Relaxed structures: amorphous Si63Li25Na12 oxide

A learned potential made each cell by melting and quenching, and DFT then relaxed it at 0 K.

A cell of the glass, with its volume free (Li11Na5O60Si26), relaxed in r2SCAN+rVV10:
102
Lattice="11.0766 0 0 0 11.0766 0 0 0 11.0766" pbc="T T T"
Si 7.892 1.497 0.086
O 7.495 4.829 0.259
O 0.629 0.427 0.37
Si 2.178 0.322 0.521
Li 10.528 6.933 0.498
O 8.884 2.676 0.551
Si 3.977 9.055 0.711
O 7.485 9.384 0.671
Si 9 4.31 0.755
O 2.527 9.821 0.788
O 4.374 5.348 0.944
Li 0.126 9.765 1.22
O 7.027 0.845 1.294
Li 4.417 2.482 1.328
O 5.077 10.123 1.313
Si 6.623 10.381 1.639
O 3.002 1.143 1.735
O 3.999 7.849 1.805
O 2.043 6.062 2.008
Si 3.638 6.309 2.032
O 10.961 7.758 2.082
O 8.988 4.673 2.35
Na 6.505 5.016 2.322
O 5.363 3.178 2.748
O 10.53 10.5 2.821
Si 0.893 6.848 2.897
Li 9.821 8.847 3.113
O 7.059 10.098 3.157
Si 2.859 0.748 3.325
O 4.344 5.948 3.458
O 2.988 10.209 3.513
O 0.096 5.673 3.682
O 1.36 1.152 3.759
Si 9.775 4.828 3.795
O 1.789 7.753 3.935
Si 0.172 0.064 4.049
O 3.957 1.5 4.225
Si 5.042 2.72 4.215
O 10.209 3.303 4.189
Si 2.228 9.188 4.523
Si 7.559 9.716 4.648
O 8.922 8.902 4.765
O 8.811 5.509 4.852
Si 4.479 5.549 5.01
O 0.887 9.972 5.028
O 10.312 0.825 5.147
O 6.357 2.258 5.07
O 4.452 3.955 5.165
O 6.337 8.787 5.231
Si 10.218 2.403 5.515
O 5.934 6.145 5.53
Li 9.075 7.188 5.47
O 7.644 11.064 5.566
O 3.268 8.915 5.723
Si 7.369 1.492 6.042
O 3.402 6.262 5.992
O 8.702 2.455 6.183
Si 6.232 7.58 6.261
Na 7.559 4.576 6.411
O 0.3 2.857 6.526
Na 10.295 10.142 6.693
Si 3.453 7.724 6.804
O 7.653 7.395 7.051
O 5.037 7.871 7.322
O 6.904 1.517 7.576
Na 2.042 5.406 7.657
O 2.409 7.747 7.949
Si 0.389 2.972 8.193
Li 8.568 2.616 8.476
O 0.269 4.52 8.547
O 4.572 2.034 8.556
O 1.974 2.556 8.572
O 9.744 7.372 8.6
Si 8.147 7.642 8.595
O 7.994 4.466 8.685
O 0.136 9.705 8.695
O 10.355 1.986 8.769
Si 5.957 1.212 8.88
Na 2.457 9.853 8.929
Li 9.788 5.206 9.114
O 7.898 9.185 9.059
Li 5.469 9.03 9.193
O 5.725 10.802 9.257
Si 3.244 2.161 9.467
Si 10.842 8.374 9.472
O 7.252 6.774 9.604
O 5.457 4.866 9.67
Si 7.047 5.136 9.784
O 2.835 5.488 9.795
Li 2.639 7.328 9.759
Li 10.73 0.527 9.856
O 6.866 2.045 10.022
O 2.968 0.745 10.216
Li 0.914 5.371 10.18
O 0.759 7.385 10.201
O 4.121 8.503 10.312
O 8.751 0.249 10.485
Si 4.053 4.803 10.496
Si 8.457 9.725 10.51
O 3.675 3.189 10.694
O 9.829 8.887 10.759
O 10.128 5.109 11.056

A cell of the glass, with its volume free (Li9Na5O57Si25), relaxed in r2SCAN+rVV10:
96
Lattice="11.0898 0 0 0 11.0898 0 0 0 11.0898" pbc="T T T"
Si 7.636 3.774 0.008
O 2.134 7.609 0.19
O 2.59 2.533 0.364
Li 7.736 6.591 0.388
Si 3.413 6.74 0.359
O 5.563 9.203 0.354
O 3.163 5.133 0.589
Na 0.183 6.545 0.594
Si 3.578 1.279 0.727
O 2.807 10.994 0.67
O 10.363 11.018 0.891
O 6.995 0.727 1.07
O 10.596 2.48 1.07
Si 10.368 9.446 1.237
O 7.605 3.225 1.586
O 4.436 7.158 1.552
Si 5.537 8.321 1.725
O 9.227 6.519 1.802
Si 10.427 1.14 1.984
O 6.966 7.635 1.979
O 0.701 9.079 1.957
O 4.146 1.615 2.229
Si 7.512 1.706 2.247
O 9.134 9.152 2.231
Li 1.794 10.819 2.204
O 8.982 1.283 2.74
Si 8.488 7.667 2.655
Na 9.001 4.566 2.862
O 5.158 9.287 2.941
O 0.513 0.909 3.017
O 1.633 6.809 3.142
Si 1.254 8.413 3.354
O 6.482 1.627 3.479
O 2.584 9.395 3.602
Si 4.869 1.518 3.666
O 2.458 4.252 3.942
Li 0.697 2.561 3.965
Si 4.127 9.67 4.111
O 8.524 7.653 4.239
O 10.395 3.767 4.298
Si 2.015 5.754 4.344
O 4.397 0.14 4.395
O 0.192 8.578 4.493
O 4.481 2.74 4.646
Li 9.515 9.327 4.587
Li 10.197 7.02 4.882
O 3.349 6.376 5.035
Si 3.012 3.231 5.138
Na 0.924 11.043 5.128
O 1.97 2.05 5.286
O 0.788 5.61 5.399
O 4.428 8.742 5.404
Si 10.509 4.547 5.669
Si 3.615 7.528 6.1
O 9.546 5.707 6.185
O 9.639 9.735 6.359
O 3.213 3.978 6.608
Na 8.386 7.656 6.636
O 2.159 8.021 6.659
O 2.562 10.636 6.782
Li 2.606 1.292 6.912
O 10.531 3.413 6.914
Li 0.692 6.736 7.145
O 10.789 0.77 7.432
O 4.428 7.041 7.415
Si 2.113 9.394 7.605
Si 10.316 10.286 7.661
Si 0.011 2.273 7.901
Si 2.275 4.085 7.955
O 1.618 2.539 8.055
O 1.229 5.249 8.068
O 0.605 9.489 8.167
Na 9.791 5.221 8.433
O 9.523 7.364 8.724
Si 4.375 7.87 8.816
O 5.772 8.674 8.871
O 3.124 8.928 8.863
O 9.392 10.086 8.995
O 10.506 2.449 9.412
O 3.201 4.074 9.35
Si 9.341 8.599 9.673
O 6.685 10.934 9.756
Li 5.095 4.98 9.953
O 4.322 6.789 10.028
Si 6.5 9.376 10.134
O 7.21 2.463 10.199
O 7.861 8.556 10.434
Si 6.418 1.127 10.693
O 4.84 1.443 10.781
Si 10.586 3.287 10.783
Si 2.433 3.984 10.814
O 9.219 4.19 10.769
O 0.803 4.282 10.784
O 6.753 5.051 10.828
Li 2.327 9.421 10.825
O 10.372 8.587 10.96

A cell of the glass, with its volume free (Li11Na5O60Si26), relaxed in r2SCAN+rVV10:
102
Lattice="10.9527 0 0 0 10.9527 0 0 0 10.9527" pbc="T T T"
O 7.891 0.356 0.036
Li 1.523 10.144 0.005
O 3.924 4.272 0.127
O 5.204 0.491 0.344
Li 8.026 2.261 0.266
O 10.349 5.96 0.329
O 3.687 8.929 0.56
O 6.378 9.134 0.639
O 3.024 1.885 0.728
Li 4.218 6.062 0.654
O 9.847 3.449 0.785
O 9.98 8.511 0.753
Si 6.607 10.785 0.773
O 1.455 3.924 0.953
Si 2.995 3.441 1.233
O 1.339 8.806 1.491
Si 0.157 3.461 1.824
Si 2.851 8.273 1.836
O 6.908 2.571 1.863
O 3.227 6.743 2.006
Si 10.718 8.699 2.266
O 0.46 1.973 2.406
O 6.734 10.949 2.424
O 9.024 1.128 2.672
Li 5.445 3.415 2.68
O 3.551 3.689 2.673
Si 7.446 1.446 2.842
Li 7.245 9.202 2.866
O 0.011 10.27 2.934
O 10.883 4.522 3.018
O 0.239 7.287 3.038
O 9.127 8.653 3.135
Si 10.511 0.855 3.179
O 3.345 9.111 3.155
Si 10.616 5.938 3.746
Na 4.223 5.705 3.871
O 9.001 6.137 3.909
O 7.198 1.753 4.417
Si 8.658 7.687 4.399
O 7.011 7.978 4.357
Li 3.228 3.423 4.563
O 5.347 3.695 4.568
Si 3.256 9.053 4.748
O 10.596 1.235 4.77
O 4.885 1.042 5.231
Si 5.873 2.333 5.179
O 0.376 5.909 5.208
O 2.237 7.851 5.235
Na 0.17 9.232 5.344
O 2.649 10.474 5.263
O 4.726 8.829 5.357
O 2.865 5.175 5.571
Si 6.073 8.01 5.737
Si 1.831 6.339 5.812
O 9.255 7.927 5.839
O 8.739 10.701 5.857
Si 3.458 0.772 6.006
Si 9.794 0.973 6.128
O 2.706 2.157 6.059
Li 6.496 4.876 6.224
O 5.751 6.564 6.254
O 6.371 2.792 6.695
O 8.953 2.218 6.8
O 6.858 8.939 6.846
Li 2.796 3.786 6.918
Si 7.869 10.136 7.142
O 10.844 0.486 7.263
O 3.9 0.03 7.408
O 1.576 6.621 7.43
Li 9.664 4.119 7.534
Si 7.485 2.02 7.576
Li 8.782 7.046 7.578
O 0.374 8.969 7.618
O 7.04 0.485 7.672
O 7.954 5.074 7.696
Na 4.575 6.491 8.18
Si 1.395 7.951 8.329
O 8.964 9.894 8.312
Si 10.572 10.239 8.349
O 2.829 8.702 8.43
O 3.272 4.504 8.544
Si 3.711 10.051 8.674
O 7.622 2.76 9.009
Si 7.369 4.408 9.017
O 10.41 4.259 9.205
O 5.773 4.594 9.196
O 5.074 9.447 9.312
O 9.204 7.445 9.416
O 4.497 2.265 9.503
Si 4.344 3.885 9.513
Na 1.478 5.089 9.705
O 3.035 0.054 9.835
O 0.91 7.504 9.819
O 0.063 10.44 9.839
O 8.077 4.841 10.434
O 5.268 7.037 10.446
Si 10.338 7.418 10.504
Si 3.962 1.179 10.585
Si 9.717 4.62 10.571
Li 9.281 10.167 10.62
Si 5.066 8.582 10.72
Na 7.504 7.064 10.884

A cell of the glass, with its volume free (Li10Na4O59Si26), relaxed in r2SCAN+rVV10:
99
Lattice="10.9814 0 0 0 10.9814 0 0 0 10.9814" pbc="T T T"
O 8.002 10.106 0
O 3.371 0.019 0.15
Si 2.113 1.015 0.234
O 6.355 1.165 0.387
O 3.396 7.995 0.444
O 2.766 2.505 0.454
O 9.023 7.766 0.474
Si 5.58 5.607 0.726
O 4.971 4.116 0.805
O 7.192 5.741 0.762
Li 0.068 7.418 0.82
O 1.031 4.991 0.955
Si 8.674 9.22 1.168
O 1.121 0.569 1.406
Si 3.841 3.164 1.464
O 9.996 9.988 1.707
Si 4.038 7.878 1.899
Si 6.221 1.518 1.963
O 4.983 6.503 1.964
O 7.203 2.782 2.235
O 4.679 2.032 2.287
O 7.624 8.912 2.336
O 4.981 9.122 2.276
Si 1.351 4.361 2.432
O 2.987 4.037 2.542
Si 0.246 10.72 2.463
O 0.602 2.922 2.599
O 0.111 7.566 2.603
O 6.485 0.213 2.869
O 2.877 7.64 3.014
Si 6.327 9.572 3.116
O 1.317 9.779 3.259
Li 10.227 6.129 3.429
Si 1.35 8.134 3.389
O 10.706 0.756 3.633
Si 7.716 3.482 3.634
O 0.936 5.251 3.657
Si 10.703 2.372 3.841
O 9.252 3.018 3.813
O 7.611 5.06 3.818
Li 5.946 5.922 3.88
Na 4.266 2.891 4.517
O 6.354 9.037 4.594
O 6.78 2.675 4.698
Na 2.857 5.89 4.841
O 1.28 7.776 5
Li 1.67 0.393 5.177
O 9.992 9.178 5.204
O 0.311 2.745 5.305
O 4.958 5.121 5.283
Li 0.299 4.913 5.373
O 10.03 6.371 5.394
Li 8.029 8.933 5.405
Li 8.197 5.948 5.535
Si 10.755 7.747 5.671
O 2.722 1.899 5.923
O 5.756 0.66 6.15
Si 6.61 1.969 6.152
Si 1.584 2.941 6.374
O 1.885 4.51 6.367
Si 5.466 4.697 6.73
Na 5.661 9.517 6.698
Si 10.475 9.894 6.67
O 0.715 10.878 6.666
O 8.101 1.897 6.826
O 7.916 7.774 6.836
O 5.651 3.092 6.931
Li 4.288 1.517 7.05
O 6.913 5.401 7.16
O 10.929 8.361 7.205
O 9.096 10.452 7.327
Li 2.047 0.431 7.935
O 1.036 2.577 7.885
O 4.407 5.131 7.923
Si 7.16 6.884 7.871
Si 8.6 0.879 7.978
Li 2.049 5.272 8.094
O 5.612 7.454 8.147
O 3.838 0.717 8.57
O 9.811 1.484 8.82
Si 4.523 6.449 8.854
O 7.356 0.629 8.964
Na 10.45 7.281 8.981
O 2.99 6.886 9.054
Si 0.252 2.096 9.2
O 0.649 5.399 9.243
O 3.074 9.341 9.186
O 7.961 6.658 9.308
Si 4 10.59 9.667
O 1.244 0.958 9.832
O 5.528 10.068 9.965
Si 2.467 8.112 10.069
Si 6.811 0.002 10.338
O 5.159 6.172 10.287
O 10.966 3.133 10.398
O 0.942 8.149 10.398
Si 0.144 4.739 10.565
Si 8.391 6.364 10.858
O 9.645 5.371 10.959

A cell of the glass, with its volume free (Li10Na6O60Si26), relaxed in r2SCAN+rVV10:
102
Lattice="11.1476 0 0 0 11.1476 0 0 0 11.1476" pbc="T T T"
O 9.346 8.63 0.128
Si 5.297 8.825 0.133
Si 8.177 9.675 0.163
Na 3.954 5.29 0.32
O 2.014 9.139 0.408
O 11.07 11.146 0.442
Si 1.242 0.974 0.455
O 6.707 9.27 0.792
O 4.278 7.907 1.061
Li 2.422 3.119 1.342
O 8.554 10.889 1.278
O 4.246 2.65 1.388
O 2.108 4.864 1.476
Si 2.834 8.477 1.647
Na 9.44 7.155 1.754
Si 10.103 10.977 1.757
O 1.636 1.238 2.014
O 1.93 7.345 2.283
Li 7.016 0.275 2.391
Si 1.381 5.798 2.524
O 10.926 5.759 2.627
O 10.29 1.166 2.676
O 10.548 9.706 2.683
Si 4.848 2.473 2.847
O 3.229 9.623 2.75
O 6.338 1.89 2.971
Li 10.603 3.944 3.133
Si 0.669 1.346 3.343
O 8.194 7.876 3.407
O 5.589 8.757 3.449
O 6.165 6.155 3.506
O 4.662 3.994 3.59
O 3.812 1.69 3.906
Si 6.735 7.664 3.894
Li 7.584 2.847 3.995
O 1.933 5.392 4.047
Si 4.178 9.306 4.032
O 0.881 2.733 4.05
Li 2.717 3.479 4.249
Si 11.058 9.833 4.245
O 0.844 0.017 4.281
O 9.238 3.559 4.342
Si 5.501 5.03 4.455
Na 9.873 6.808 4.581
O 0.743 8.483 4.623
O 3.383 8.233 4.954
O 4.568 10.556 4.983
O 6.659 4.183 5.274
O 9.804 9.976 5.253
Si 3.991 0.927 5.354
Si 1.496 5.171 5.599
O 6.539 7.776 5.563
O 4.721 5.828 5.656
Si 1.942 8.102 5.686
Si 9.857 3.807 5.761
O 11.001 4.982 5.785
Li 1.369 2.257 6.011
O 5.293 1.578 6.122
O 2.701 0.959 6.244
O 2.302 3.939 6.163
O 1.74 6.622 6.31
O 10.434 2.47 6.538
Li 6.21 9.558 6.514
Si 5.686 6.806 6.551
O 9.425 7.675 6.6
Si 9.484 9.232 6.702
Si 7.139 4.354 6.845
O 8.75 4.37 6.856
O 1.826 9.094 6.929
O 8.063 9.975 7.236
O 6.631 5.794 7.4
O 4.956 7.855 7.517
Si 5.554 1.85 7.709
O 6.526 3.183 7.753
O 10.595 9.811 7.76
Na 10.271 6.213 8.013
Li 2.513 0.953 8.111
Si 10.312 2.082 8.114
Na 3.399 4.145 8.11
O 6.497 0.605 8.226
O 9.141 1.023 8.334
Si 0.865 9.139 8.251
Si 7.949 11.084 8.441
O 0.761 1.856 8.549
O 4.262 1.996 8.614
Si 4.395 7.54 9.043
O 0.587 7.779 9.056
O 10.172 3.316 9.211
O 3.812 6.088 9.244
O 1.558 10.287 9.189
O 1.468 4.483 9.325
Li 1.861 6.315 9.271
O 3.308 8.686 9.331
Si 0.649 3.196 9.626
O 7.916 10.424 9.898
O 5.682 7.884 10.017
Si 2.788 9.964 10.309
Li 0.016 8.642 10.74
O 2.542 0.446 10.841
Na 4.639 1.345 10.774
O 4.437 10.157 10.892
O 0.908 2.494 11.087

A cell of the glass, with its volume free (Li11Na5O60Si26), relaxed in r2SCAN+rVV10:
102
Lattice="10.929 0 0 0 10.929 0 0 0 10.929" pbc="T T T"
O 1.16 6.611 0.018
O 8.212 10.83 0.03
Li 8.85 7.831 0.337
Si 10.245 3.126 0.493
O 9.763 4.697 0.46
O 8.774 2.375 0.582
O 5.805 4.389 0.665
O 2.451 10.469 0.843
Si 5.291 8.332 0.914
Si 8.149 1 1.188
O 7.682 6.203 1.297
Si 0.792 6.842 1.527
O 5.129 6.839 1.534
O 6.613 1.359 1.568
Si 6.172 5.575 1.618
O 0.304 2.767 1.667
Si 9.116 5.542 1.661
O 10.094 6.807 1.882
O 1.286 8.314 2.007
Li 1.688 1.722 2.092
O 5.295 9.459 2.06
Si 1.727 9.81 2.161
O 8.886 0.518 2.542
O 0.5 10.798 2.536
O 1.466 5.836 2.631
O 4.616 2.649 2.801
O 8.895 4.513 2.897
Si 5.994 1.811 2.993
O 6.328 5.156 3.209
Si 10.102 0.094 3.514
O 2.647 9.923 3.527
Si 5.764 9.788 3.577
O 7.241 9.172 3.697
O 5.717 0.452 3.835
O 7.127 2.692 3.78
Li 0.337 2.948 3.795
Si 7.543 4.249 3.778
O 2.288 2.225 3.954
Si 3.621 3.11 4.032
Si 2.241 5.958 4.048
O 3.271 4.703 4.06
O 3.064 7.346 4.173
O 9.69 9.642 4.317
Li 1.592 0.589 4.479
O 10.613 1.188 4.539
Si 3.203 8.878 4.703
O 4.84 9.078 4.704
Si 8.316 8.998 4.888
O 8.434 7.402 5.157
O 4.601 2.82 5.327
O 7.983 4.684 5.255
O 1.197 6.026 5.297
O 0.141 3.677 5.643
Li 9.921 2.213 5.932
Si 8.365 6.051 6.04
O 2.613 9.234 6.124
O 7.726 9.756 6.205
Si 0.3 5.109 6.304
Li 1.506 2.78 6.577
O 9.819 5.848 6.698
Si 4.432 3.155 6.898
O 3.034 3.974 6.931
Na 5.025 7.381 6.856
O 7.15 6.144 7.094
O 5.592 4.098 7.509
O 4.303 1.72 7.671
O 9.569 1.912 7.68
Li 2.321 8.165 7.685
Na 2.459 10.904 7.672
O 0.982 5.079 7.809
Si 7.346 9.88 7.787
O 3.204 6.548 7.916
O 6.357 0.218 8.072
O 1.293 1.788 8.124
Na 7.523 2.287 8.053
Si 2.621 5.089 8.123
O 6.485 8.575 8.246
Si 6.644 5.11 8.299
O 8.719 9.96 8.597
Si 10.727 1.743 8.733
Si 5.16 1.008 8.913
O 7.741 4.25 9.011
Na 9.815 5.352 9.171
O 5.891 6.256 9.237
O 2.074 9.281 9.284
Li 1.804 2.99 9.542
O 3.035 4.348 9.496
O 8.444 7.125 9.533
Si 6.94 7.538 9.467
O 4.094 10.926 9.643
O 10.547 0.473 9.745
O 5.767 2.147 9.804
O 10.828 2.98 9.896
Si 9.456 10.245 10.035
Li 0.679 8.214 10.063
Li 4.619 3.6 10.409
Si 3.097 9.828 10.362
Na 3.39 6.375 10.476
Li 7.076 3.338 10.61
O 10.136 9.033 10.763
O 6.568 8.356 10.862
O 3.983 8.568 10.92
